Relaxed point defects in Zr2ReAl3 (P63/mmc)

Each is one defect in a periodic cell, named by the atoms that it adds and removes. Nearby atoms may have rearranged, and its site needn't be the most stable one. Unless it was free, the lattice is the bulk crystal's, which may come from another functional.

One Zr vacancy (Al24Re8Zr15), relaxed in r2SCAN:
47
Lattice="-5.2701 0 8.6821 -5.2701 0 -8.6821 5.2701 -9.1282 0" pbc="T T T"
Al -1.322 -8.429 -6.515
Al -2.688 -6.063 -6.525
Al -3.96 -3.8 -6.461
Al -5.27 -1.529 -6.453
Zr 0 -6.097 -4.834
Zr -2.619 -1.508 -4.786
Re -2.596 -4.595 -4.356
Re 0 -9.077 -4.337
Zr -2.644 -7.591 -3.88
Zr -5.27 -3.069 -3.872
Al 0 -7.617 -2.154
Al -3.934 -5.316 -2.165
Al -1.322 -5.326 -2.191
Al 1.322 -5.326 -2.191
Al -2.636 -3.056 -2.206
Al -6.575 -0.755 -2.171
Al -3.965 -0.755 -2.171
Al -1.31 -0.754 -2.193
Zr 0 -3.043 -0.497
Zr -2.769 -7.532 -0.425
Zr 2.769 -7.532 -0.425
Zr -5.27 -3.189 -0.43
Re -2.545 -4.508 -0.001
Re 2.545 -4.508 -0.001
Re 0 -0.104 0
Re -5.27 -0.01 -0.003
Zr 0 -6.106 0.448
Zr -7.891 -1.512 0.452
Zr -2.65 -1.512 0.452
Al -3.948 -8.429 2.167
Al -1.308 -8.376 2.157
Al 1.308 -8.376 2.157
Al -2.583 -6.063 2.157
Al -6.637 -3.773 2.158
Al -3.904 -3.773 2.158
Al -1.31 -3.8 2.221
Al -5.27 -1.51 2.157
Zr 0 -6.111 3.896
Zr -2.651 -1.508 3.896
Re -2.674 -4.595 4.326
Re -5.27 0 4.326
Zr -2.627 -7.591 4.802
Zr -5.27 -3.058 4.768
Al 0 -7.626 6.524
Al -1.337 -5.316 6.517
Al -2.634 -3.056 6.476
Al -3.96 -0.754 6.489

One Re vacancy (Al24Re7Zr16), relaxed in r2SCAN:
47
Lattice="-5.2701 0 8.6821 -5.2701 0 -8.6821 5.2701 -9.1282 0" pbc="T T T"
Al -5.27 -1.52 -6.551
Al -1.322 -8.369 -6.539
Al -2.63 -6.079 -6.505
Al -3.944 -3.804 -6.518
Zr 0 -6.111 -4.834
Zr -2.653 -1.515 -4.838
Re -5.27 -0.006 -4.376
Re -2.661 -4.564 -4.341
Zr -5.27 -3.047 -3.885
Zr -2.653 -7.614 -3.844
Al 0 -7.617 -2.19
Al -3.944 -5.325 -2.164
Al -1.322 -5.318 -2.182
Al 1.322 -5.318 -2.182
Al -2.63 -3.05 -2.177
Al -6.578 -0.751 -2.187
Al -3.962 -0.751 -2.187
Al -1.322 -0.759 -2.143
Zr 0 -3.102 -0.455
Zr -5.27 -3.041 -0.482
Zr -2.577 -7.586 -0.448
Zr 2.577 -7.586 -0.448
Re -2.635 -4.564 0
Re 2.635 -4.564 0
Re -5.27 0 0
Zr -7.847 -1.543 0.448
Zr -2.693 -1.543 0.448
Zr 0 -6.087 0.482
Zr -5.27 -6.026 0.455
Al -3.948 -8.369 2.143
Al -1.308 -8.377 2.187
Al 1.308 -8.377 2.187
Al -2.64 -6.079 2.177
Al -6.592 -3.81 2.182
Al -3.948 -3.81 2.182
Al -1.326 -3.804 2.164
Al -5.27 -1.512 2.19
Zr -2.617 -1.515 3.844
Zr 0 -6.082 3.885
Re -2.609 -4.564 4.341
Re 0 -9.122 4.376
Zr -2.617 -7.614 4.838
Zr -5.27 -3.017 4.834
Al -1.326 -5.325 6.518
Al -2.64 -3.05 6.505
Al -3.948 -0.759 6.539
Al 0 -7.608 6.551

One Al vacancy (Al23Re8Zr16), relaxed in r2SCAN:
47
Lattice="-5.2701 0 8.6821 -5.2701 0 -8.6821 5.2701 -9.1282 0" pbc="T T T"
Al -1.306 -8.378 -6.512
Al -2.635 -6.07 -6.512
Al -3.945 -3.808 -6.512
Al -5.276 -1.516 -6.512
Zr -0.033 -6.079 -4.783
Zr -2.635 -1.5 -4.802
Re 0.019 -9.114 -4.346
Re -2.635 -4.546 -4.333
Zr -2.635 -7.603 -3.881
Zr -5.257 -3.053 -3.893
Al 0 -7.615 -2.171
Al -3.944 -5.321 -2.163
Al -1.326 -5.321 -2.163
Al 1.326 -5.321 -2.178
Al -6.576 -0.759 -2.185
Al -3.964 -0.759 -2.156
Al -1.306 -0.759 -2.156
Al -2.635 -3.065 -2.15
Zr -2.635 -7.591 -0.476
Zr 2.635 -7.603 -0.46
Zr -5.284 -3.053 -0.448
Zr 0.013 -3.053 -0.448
Re -5.251 -9.114 0.005
Re -0.019 -9.114 0.005
Re -2.635 -4.603 0.017
Re -7.905 -4.546 -0.008
Zr -5.303 -6.079 0.442
Zr 0.033 -6.079 0.442
Zr -7.905 -1.5 0.461
Zr -2.635 -1.527 0.466
Al 1.306 -8.378 2.171
Al -3.94 -8.333 2.171
Al -1.33 -8.333 2.171
Al -3.932 -3.923 2.171
Al -1.338 -3.923 2.171
Al -6.596 -3.808 2.171
Al -5.264 -1.516 2.171
Zr 0.033 -6.079 3.899
Zr -2.635 -1.527 3.875
Re -0.019 -9.114 4.336
Re -2.635 -4.603 4.324
Zr -2.635 -7.591 4.817
Zr -5.284 -3.053 4.789
Al 0 -7.615 6.512
Al -1.326 -5.321 6.504
Al -2.635 -3.065 6.491
Al -3.964 -0.759 6.497
